Relaxed structures from a DFT study of gaseous In(hfac); name: (hexafluoroacetylacetonato)indium

They can include metastable forms and fragments. An ion may have rearranged or come apart. Learned potentials proposed many of the starting structures.

The neutral form of In(hfac) (5 C, 6 F, 1 H, 1 In and 2 O atoms, singlet), relaxed in ωB97X-D3(BJ):
15
pbc="F F F"
In -1.882 2.666 0.82
F 1.243 -0.622 -2.587
C 0.476 0.476 -2.489
F 1.222 1.533 -2.846
F -0.529 0.356 -3.372
C -0.095 0.69 -1.065
O -0.777 1.738 -0.954
C 0.191 -0.27 -0.083
C -0.287 -0.151 1.23
C 0.078 -1.261 2.248
F -1.04 -1.802 2.755
F 0.806 -2.251 1.706
F 0.786 -0.736 3.261
O -0.992 0.763 1.722
H 0.8 -1.13 -0.348

The cation of In(hfac) (5 C, 6 F, 1 H, 1 In and 2 O atoms, charge +1, doublet), relaxed in ωB97X-D3(BJ):
15
pbc="F F F"
In -1.45 3.327 1.106
F 1.707 0.08 -2.511
C 0.408 0.405 -2.536
F 0.213 1.41 -3.369
F -0.296 -0.662 -2.935
C -0.039 0.778 -1.094
O -0.493 1.887 -0.866
C 0.129 -0.278 -0.092
C -0.241 -0.112 1.315
C 0 -1.352 2.222
F -0.73 -2.372 1.75
F 1.296 -1.684 2.158
F -0.338 -1.096 3.472
O -0.714 0.906 1.793
H 0.548 -1.238 -0.412

The anion of In(hfac) (5 C, 6 F, 1 H, 1 In and 2 O atoms, charge -1, doublet), relaxed in ωB97X-D3(BJ):
15
pbc="F F F"
In 2.364 -0.594 -2.089
F -1.729 2.356 0.17
C -0.793 2.287 -0.812
F -1.472 2.437 -1.986
F -0.04 3.417 -0.693
C 0.036 1.03 -0.78
O 0.947 0.996 -1.736
C -0.213 0.057 0.196
C 0.475 -1.154 0.337
C 0.087 -2.11 1.434
F -0.923 -1.663 2.224
F -0.321 -3.321 0.956
F 1.123 -2.393 2.275
O 1.472 -1.606 -0.404
H -1.013 0.26 0.907
